Relaxed point defects in Ba4Nb2O9 (P63/m)

Each is one defect in a periodic cell, named by the atoms that it adds and removes. Nearby atoms may have rearranged, and its site needn't be the most stable one. Unless it was free, the lattice is the bulk crystal's, which may come from another functional.

One interstitial C atom (Ba24CNb12O54, net moment 2 μB), relaxed in r2SCAN with the lattice free:
91
Lattice="-9.1096 -5.2639 -0.02 9.1316 -5.302 0.0499 0.0635 -0.0473 16.6385" pbc="T T T"
O 1.489 -9.293 1.769
O 3.563 -7.223 1.774
O -2.58 -7.142 1.769
O -4.822 -4.757 1.753
O 1.244 -4.688 1.773
O -1.62 -3.993 1.807
O 4.528 -4.047 1.775
O 0.4 -1.88 1.759
O 7.379 -4.674 1.891
Ba 3.046 -1.817 2.113
Ba 0.056 -7.055 2.204
Ba 6.151 -7.012 2.296
Nb -6.018 -3.553 2.548
Nb -3.006 -8.759 2.633
Nb 0.022 -3.518 2.612
O -4.239 -7.777 4.041
O 1.849 -7.712 4.043
Ba -2.996 -5.286 4.027
Ba 0.017 -10.522 4.149
Ba 3.059 -5.226 4.136
O -6.343 -4.988 4.111
O -0.275 -5.023 4.127
O -4.583 -3.03 4.121
O 1.464 -2.982 4.1
O -1.189 -2.476 4.115
O -1.569 -8.234 4.167
O 5.836 -5.038 4.209
Nb 2.941 -8.627 5.543
Nb -0.035 -3.472 5.627
Nb -3.035 -8.787 5.657
Ba 3.026 -1.776 5.926
Ba -0.075 -6.934 6.033
Ba 6.094 -7.018 6.121
O 1.253 -9.109 6.317
O 3.395 -6.944 6.29
O -2.766 -7.052 6.383
O -1.657 -3.979 6.449
O 4.411 -3.956 6.446
O 0.353 -1.799 6.407
O 1.2 -4.588 6.513
O 7.251 -4.605 6.652
C -5.363 -4.428 7.079
O -5.586 -5.182 8.044
Ba 3.076 -5.283 8.309
Ba -8.9 -5.24 8.267
Ba -2.857 -5.375 8.394
O -0.296 -8.737 10.124
O 1.81 -6.71 10.121
O 4.99 -5.964 10.051
O -0.997 -5.895 10.068
O -3.284 -3.474 10.098
O -1.301 -1.319 10.051
O -4.298 -6.617 10.283
O -7.263 -6.025 10.285
O 2.801 -3.513 10.252
Ba -5.923 -3.649 10.519
Ba 6.197 -3.615 10.592
Ba 0.131 -3.516 10.598
Nb 0.166 -7.101 10.949
Nb -2.923 -1.796 10.881
Nb 3.172 -1.853 11.089
O -1.345 -7.602 12.449
O 4.748 -7.632 12.445
O 0.428 -5.575 12.441
O 6.48 -5.579 12.437
Ba -8.997 -5.334 12.431
O -1.723 -2.807 12.425
O 1.3 -8.129 12.471
O -5.659 -5.57 12.543
Ba 3.163 -5.378 12.459
Ba -2.913 -5.333 12.482
O 4.31 -2.883 12.596
O 1.692 -2.364 12.611
Nb -2.926 -1.818 13.899
Nb 0.11 -7.104 13.954
Nb -5.968 -7.089 14.074
Ba -5.975 -3.544 14.329
Ba 0.109 -3.588 14.393
Ba 6.19 -3.602 14.388
O -3.321 -3.46 14.744
O -0.284 -8.735 14.812
O 1.73 -6.609 14.791
O 4.964 -5.951 14.773
O -1.113 -5.923 14.776
O -1.315 -1.319 14.753
O -4.311 -6.665 14.874
O -7.131 -5.852 14.897
O 2.689 -3.409 15.008
Ba 0.081 -10.61 16.625
Ba 3.165 -5.394 16.618
Ba -2.912 -5.305 16.581
